Relaxed structures: Pm-3m FeRh(100) on P63/mmc Ti(10-10)

3 cells of FeRh(100) on 2 of Ti(10-10), with [010] along [1-210]; the film is strained by +3.6% and −1.8% in the plane and −1.0% along its normal. The learned potential PET-MAD placed the film on the substrate, for up to three pairs of terminations. DFT then relaxed up to 6 Å on each side of the interface, with the rest of the substrate held and the rest of the film rigid, and the same atoms of each slab alone.

The interface (12 Fe, 12 Rh and 20 Ti atoms), relaxed in r2SCAN+rVV10:
44
Lattice="2.93 0 0 0 9.275 0 0 0 35.84" pbc="T T F"
Ti 2.918 3.482 6.592
Ti 2.918 8.119 6.592
Ti 1.455 1.16 7.393
Ti 1.455 5.798 7.393
Ti 1.459 3.482 8.98
Ti 1.459 8.119 8.98
Ti 2.926 1.164 9.797
Ti 2.926 5.801 9.797
Ti 0 3.478 11.486
Ti 0 8.116 11.486
Ti 1.465 1.159 12.332
Ti 1.465 5.797 12.332
Ti 1.465 3.474 13.879
Ti 1.468 8.12 14.018
Ti 2.922 0.987 15.135
Ti 2.923 5.981 15.127
Ti 0.009 3.488 16.131
Ti 1.4 8.125 16.905
Ti 1.466 1.733 17.577
Ti 1.466 5.248 17.576
Fe 2.909 0.203 18.932
Fe 2.909 6.777 18.934
Fe 2.915 3.491 19.022
Rh 1.446 1.843 20.425
Rh 1.446 5.137 20.426
Rh 1.444 8.128 20.518
Fe 2.909 3.49 21.844
Fe 2.909 0.405 21.945
Fe 2.909 6.577 21.945
Rh 1.444 1.96 23.401
Rh 1.444 5.022 23.401
Rh 1.443 8.129 23.422
Fe 2.908 0.399 24.885
Fe 2.908 3.491 24.885
Fe 2.908 6.583 24.885
Rh 1.443 1.945 26.363
Rh 1.443 5.037 26.363
Rh 1.443 8.128 26.363
Fe 2.908 0.399 27.84
Fe 2.908 3.491 27.84
Fe 2.908 6.583 27.84
Rh 1.443 1.945 29.318
Rh 1.443 5.037 29.318
Rh 1.443 8.128 29.318

The strained slab of Pm-3m FeRh(100) alone (12 Fe and 12 Rh atoms), relaxed in r2SCAN+rVV10:
24
Lattice="2.93 0 0 0 9.275 0 0 0 24" pbc="T T F"
Fe 2.887 3.77 6.817
Fe 2.893 6.347 6.82
Fe 2.892 0.417 7.205
Rh 1.426 2.203 8.242
Rh 1.429 7.909 8.251
Rh 1.426 5.054 8.407
Fe 2.89 0.413 9.605
Fe 2.891 3.49 9.849
Fe 2.892 6.613 9.849
Rh 1.426 1.924 11.254
Rh 1.427 5.048 11.297
Rh 1.426 8.171 11.26
Fe 2.891 0.41 12.739
Fe 2.891 3.501 12.739
Fe 2.891 6.593 12.739
Rh 1.426 1.956 14.216
Rh 1.426 5.047 14.216
Rh 1.426 8.139 14.216
Fe 2.891 0.41 15.694
Fe 2.891 3.501 15.694
Fe 2.891 6.593 15.694
Rh 1.426 1.956 17.172
Rh 1.426 5.047 17.172
Rh 1.426 8.139 17.172

The interface (12 Fe, 12 Rh and 20 Ti atoms), relaxed in r2SCAN+rVV10:
44
Lattice="2.93 0 0 0 9.275 0 0 0 35.84" pbc="T T F"
Ti 2.918 3.482 6.525
Ti 2.918 8.119 6.525
Ti 1.455 1.16 7.325
Ti 1.455 5.798 7.325
Ti 1.459 3.482 8.913
Ti 1.459 8.119 8.913
Ti 2.926 1.164 9.729
Ti 2.926 5.801 9.729
Ti 0 3.478 11.419
Ti 0 8.116 11.419
Ti 1.465 1.159 12.264
Ti 1.465 5.797 12.264
Ti 1.448 8.118 13.873
Ti 1.475 3.48 13.998
Ti 0.035 1.195 14.821
Ti 0.034 5.766 14.82
Ti 2.799 8.121 16.233
Ti 2.764 3.478 16.705
Ti 1.492 0.915 17.413
Ti 1.492 6.037 17.396
Rh 0.396 8.099 18.684
Rh 0.216 2.134 19.019
Rh 0.216 4.848 19.02
Fe 1.742 0.379 20.283
Fe 1.741 6.589 20.295
Fe 1.693 3.488 20.704
Rh 0.261 8.126 21.81
Rh 0.25 1.761 21.899
Rh 0.249 5.206 21.907
Fe 1.712 3.488 23.307
Fe 1.718 0.35 23.369
Fe 1.718 6.628 23.369
Rh 0.251 1.944 24.835
Rh 0.251 5.035 24.835
Rh 0.251 8.127 24.835
Fe 1.716 0.398 26.312
Fe 1.716 3.489 26.312
Fe 1.716 6.581 26.312
Rh 0.251 1.944 27.79
Rh 0.251 5.035 27.79
Rh 0.251 8.127 27.79
Fe 1.716 0.398 29.268
Fe 1.716 3.489 29.268
Fe 1.716 6.581 29.268

The strained slab of Pm-3m FeRh(100) alone (12 Fe and 12 Rh atoms), relaxed in r2SCAN+rVV10:
24
Lattice="2.93 0 0 0 9.275 0 0 0 24" pbc="T T F"
Rh 2.906 1.925 6.961
Rh 2.906 5.016 6.962
Rh 2.906 8.107 6.961
Fe 1.44 0.379 8.234
Fe 1.44 3.471 8.235
Fe 1.44 6.562 8.235
Rh 2.905 1.924 9.81
Rh 2.905 5.016 9.812
Rh 2.905 8.108 9.81
Fe 1.44 0.379 11.243
Fe 1.44 3.469 11.242
Fe 1.44 6.563 11.241
Rh 2.905 1.924 12.739
Rh 2.905 5.016 12.739
Rh 2.905 8.108 12.739
Fe 1.44 0.379 14.216
Fe 1.44 3.47 14.216
Fe 1.44 6.562 14.216
Rh 2.905 1.924 15.694
Rh 2.905 5.016 15.694
Rh 2.905 8.108 15.694
Fe 1.44 0.379 17.172
Fe 1.44 3.47 17.172
Fe 1.44 6.562 17.172
